Relaxed crystal structures

GdBi11Ge12Te36 (P321), relaxed in r2SCAN+rVV10:
{"group": "P321", "cell": {"a": 12.746, "c": 14.545}, "sites": [["Gd", "1a", 0, 0, 0], ["Bi", "2d", "1/3", "2/3", -0.0001], ["Bi", "3e", 0.669, 0, 0], ["Bi", "1b", 0, 0, 0.5], ["Bi", "2d", "1/3", "2/3", 0.5005], ["Bi", "3f", 0.6665, 0, 0.5], ["Ge", "6g", 0.3357, 0.0007, 0.0829], ["Ge", "6g", 0.3333, 0.0002, 0.5829], ["Te", "6g", 0.447, 0.889, 0.1379], ["Te", "6g", 0.4457, 0.2237, 0.1382], ["Te", "6g", 0.112, 0.8938, 0.1369], ["Te", "6g", 0.4451, 0.8888, 0.6383], ["Te", "6g", 0.4455, 0.2235, 0.6377], ["Te", "6g", 0.1101, 0.8884, 0.6384]]}

Bi11CmGe12Te36 (P321), relaxed in r2SCAN+rVV10:
{"group": "P321", "cell": {"a": 12.75, "c": 14.554}, "sites": [["Cm", "1a", 0, 0, 0], ["Bi", "2d", "1/3", "2/3", -0.0001], ["Bi", "3e", 0.6691, 0, 0], ["Bi", "1b", 0, 0, 0.5], ["Bi", "2d", "1/3", "2/3", 0.5008], ["Bi", "3f", 0.6664, 0, 0.5], ["Ge", "6g", 0.336, 0.0007, 0.0829], ["Ge", "6g", 0.3334, 0.0003, 0.5828], ["Te", "6g", 0.4474, 0.8891, 0.1377], ["Te", "6g", 0.4457, 0.2237, 0.1381], ["Te", "6g", 0.1128, 0.8932, 0.1379], ["Te", "6g", 0.4452, 0.889, 0.6384], ["Te", "6g", 0.4458, 0.2236, 0.6374], ["Te", "6g", 0.1102, 0.8885, 0.6382]]}

GdBi10CrGe12Te36 (C2), relaxed in r2SCAN+rVV10:
{"group": "C2", "cell": {"a": 21.961, "b": 12.651, "c": 14.536, "beta": 90.14}, "sites": [["Gd", "2a", 0, -0.0004, 0], ["Cr", "2a", 0, 0.6703, 0], ["Bi", "4c", 0.3335, 0.0009, 0], ["Bi", "4c", 0.1657, 0.1662, 0.0011], ["Bi", "2b", 0, -0.0003, 0.5], ["Bi", "2b", 0, 0.6666, 0.5], ["Bi", "4c", 0.3336, 0.0003, 0.5004], ["Bi", "4c", 0.1668, 0.1668, 0.5031], ["Ge", "4c", 0.0007, 0.3403, 0.0826], ["Ge", "4c", 0.1653, 0.8305, 0.0821], ["Ge", "4c", 0.8343, 0.8308, 0.0832], ["Ge", "4c", 0, 0.3341, 0.583], ["Ge", "4c", 0.1664, 0.8326, 0.5829], ["Ge", "4c", 0.8339, 0.8336, 0.583], ["Te", "4c", 0.9504, 0.5211, 0.1247], ["Te", "4c", 0.2769, 0.8292, 0.139], ["Te", "4c", 0.7766, 0.6648, 0.1393], ["Te", "4c", 0.1123, 0.3349, 0.1396], ["Te", "4c", 0.0991, 0.666, 0.1242], ["Te", "4c", 0.7799, 0.0005, 0.1392], ["Te", "4c", 0.9462, 0.1694, 0.1372], ["Te", "4c", 0.1089, 0.9985, 0.1376], ["Te", "4c", 0.9497, 0.819, 0.1254], ["Te", "4c", 0.9443, 0.5019, 0.6395], ["Te", "4c", 0.2787, 0.8318, 0.6378], ["Te", "4c", 0.7787, 0.6655, 0.6408], ["Te", "4c", 0.1117, 0.3358, 0.6402], ["Te", "4c", 0.1108, 0.6646, 0.6389], ["Te", "4c", 0.7778, 0.0023, 0.6371], ["Te", "4c", 0.9435, 0.1659, 0.6377], ["Te", "4c", 0.1101, -0.0003, 0.6406], ["Te", "4c", 0.9456, 0.8335, 0.6397]]}

GdBi16CrGe14Te48 (P31m), relaxed in r2SCAN+rVV10:
{"group": "P31m", "cell": {"a": 14.733, "c": 14.387}, "sites": [["Gd", "1a", 0, 0, 0.9863], ["Cr", "1a", 0, 0, 0.2238], ["Bi", "6d", 0.1714, 0.3325, 0.994], ["Bi", "2b", "1/3", "2/3", 0.0113], ["Bi", "6d", 0.1665, 0.3348, 0.5005], ["Bi", "2b", "1/3", "2/3", 0.4951], ["Ge", "3c", 0.4981, 0, 0.0866], ["Ge", "3c", 0.4978, 0, 0.9188], ["Ge", "1a", 0, 0, 0.5959], ["Ge", "1a", 0, 0, 0.4287], ["Ge", "3c", 0.4997, 0, 0.5821], ["Ge", "3c", 0.5, 0, 0.415], ["Te", "3c", 0.1613, 0, 0.1299], ["Te", "3c", 0.6677, 0, 0.1375], ["Te", "6d", 0.4983, 0.1665, 0.1432], ["Te", "3c", 0.8296, 0, 0.8636], ["Te", "3c", 0.3318, 0, 0.8591], ["Te", "6d", 0.4938, 0.8304, 0.8637], ["Te", "3c", 0.1691, 0, 0.6436], ["Te", "3c", 0.6653, 0, 0.6408], ["Te", "6d", 0.498, 0.1679, 0.6365], ["Te", "3c", 0.8398, 0, 0.3544], ["Te", "3c", 0.3323, 0, 0.3607], ["Te", "6d", 0.5018, 0.8332, 0.3595]]}

EuBi10HfGe12Te36 (C2), relaxed in r2SCAN+rVV10:
{"group": "C2", "cell": {"a": 22.041, "b": 12.72, "c": 14.533, "beta": 90.01}, "sites": [["Eu", "2a", 0, 0.0022, 0], ["Hf", "2a", 0, 0.6693, 0], ["Bi", "4c", 0.3327, -0.0019, 0.0011], ["Bi", "4c", 0.1641, 0.163, 0.002], ["Bi", "2b", 0, 0.0004, 0.5], ["Bi", "2b", 0, 0.6669, 0.5], ["Bi", "4c", 0.3334, 0.0002, 0.5023], ["Bi", "4c", 0.1668, 0.167, 0.5023], ["Ge", "4c", 0.0004, 0.3315, 0.0829], ["Ge", "4c", 0.167, 0.8357, 0.0833], ["Ge", "4c", 0.8321, 0.8282, 0.0824], ["Ge", "4c", 0.0002, 0.335, 0.5829], ["Ge", "4c", 0.1664, 0.8322, 0.5829], ["Ge", "4c", 0.8334, 0.8336, 0.583], ["Te", "4c", 0.9515, 0.5122, 0.1272], ["Te", "4c", 0.2789, 0.8304, 0.1371], ["Te", "4c", 0.7755, 0.6627, 0.1388], ["Te", "4c", 0.112, 0.3317, 0.1387], ["Te", "4c", 0.1026, 0.67, 0.1279], ["Te", "4c", 0.7779, -0.002, 0.1372], ["Te", "4c", 0.9425, 0.1701, 0.144], ["Te", "4c", 0.112, 1.0002, 0.1431], ["Te", "4c", 0.9458, 0.8152, 0.1298], ["Te", "4c", 0.9447, 0.502, 0.6402], ["Te", "4c", 0.2782, 0.8314, 0.6382], ["Te", "4c", 0.7775, 0.6672, 0.641], ["Te", "4c", 0.112, 0.337, 0.6376], ["Te", "4c", 0.111, 0.6642, 0.6378], ["Te", "4c", 0.7769, 0.0017, 0.6356], ["Te", "4c", 0.9441, 0.1668, 0.6373], ["Te", "4c", 0.1104, -0.0006, 0.6397], ["Te", "4c", 0.9451, 0.8337, 0.639]]}

GdBi11Ge12Te36 (C2), relaxed in r2SCAN+rVV10:
{"group": "I2", "cell": {"a": 22.075, "b": 12.746, "c": 14.552, "beta": 89.99}, "sites": [["Gd", "2a", 0, 0.0005, 0], ["Bi", "2a", 0, 0.6691, 0], ["Bi", "4c", 0.3336, 0.0002, 0.0002], ["Bi", "4c", 0.1658, 0.1657, -0.0001], ["Bi", "2b", 0, -0.0003, 0.5], ["Bi", "2b", 0, 0.6666, 0.5], ["Bi", "4c", 0.3331, -0.0001, 0.5002], ["Bi", "4c", 0.1665, 0.1668, 0.5001], ["Ge", "4c", 0.0004, 0.3354, 0.0828], ["Ge", "4c", 0.1674, 0.8321, 0.0828], ["Ge", "4c", 0.8323, 0.833, 0.0828], ["Ge", "4c", 0, 0.3333, 0.5828], ["Ge", "4c", 0.1666, 0.8331, 0.5828], ["Ge", "4c", 0.8332, 0.8335, 0.5828], ["Te", "4c", 0.9445, 0.5026, 0.1379], ["Te", "4c", 0.2788, 0.8331, 0.1386], ["Te", "4c", 0.7771, 0.6655, 0.1387], ["Te", "4c", 0.1119, 0.3338, 0.138], ["Te", "4c", 0.1111, 0.6653, 0.138], ["Te", "4c", 0.777, 0.0007, 0.1382], ["Te", "4c", 0.9468, 0.1654, 0.1369], ["Te", "4c", 0.1091, 0.9974, 0.1368], ["Te", "4c", 0.9442, 0.8381, 0.1367], ["Te", "4c", 0.9443, 0.5008, 0.6382], ["Te", "4c", 0.2784, 0.8321, 0.6374], ["Te", "4c", 0.7768, 0.6664, 0.6374], ["Te", "4c", 0.1117, 0.3339, 0.6378], ["Te", "4c", 0.1109, 0.6656, 0.6378], ["Te", "4c", 0.7774, 0.001, 0.6376], ["Te", "4c", 0.9443, 0.1657, 0.6381], ["Te", "4c", 0.1108, 0.0005, 0.6383], ["Te", "4c", 0.9448, 0.8331, 0.6384]]}

GdBi11Ge12Te36 (P3), relaxed in r2SCAN+rVV10:
{"group": "P3", "cell": {"a": 12.771, "c": 14.515}, "sites": [["Gd", "1a", 0, 0, 0.22], ["Bi", "1b", "1/3", "2/3", 0.0068], ["Bi", "1c", "2/3", "1/3", 0.0018], ["Bi", "3d", 0.6787, 0.0065, 0.9818], ["Bi", "1a", 0, 0, 0.5146], ["Bi", "1b", "1/3", "2/3", 0.5], ["Bi", "1c", "2/3", "1/3", 0.4997], ["Bi", "3d", 0.658, -0.0035, 0.5038], ["Ge", "3d", 0.3404, 0.0019, 0.08], ["Ge", "3d", -0.0024, 0.3295, 0.9131], ["Ge", "3d", 0.3321, 0.0016, 0.5815], ["Ge", "3d", 0.0063, 0.3379, 0.4151], ["Te", "3d", 0.4577, 0.8971, 0.1328], ["Te", "3d", 0.4396, 0.2246, 0.1337], ["Te", "3d", 0.1208, 0.8715, 0.1399], ["Te", "3d", 0.8843, 0.4425, 0.8595], ["Te", "3d", 0.2216, 0.4505, 0.8598], ["Te", "3d", 0.9032, 0.11, 0.8611], ["Te", "3d", 0.4451, 0.8916, 0.6394], ["Te", "3d", 0.4452, 0.224, 0.6377], ["Te", "3d", 0.1108, 0.8846, 0.6425], ["Te", "3d", 0.8896, 0.4441, 0.3609], ["Te", "3d", 0.229, 0.4512, 0.3614], ["Te", "3d", 0.8907, 0.1108, 0.3651]]}
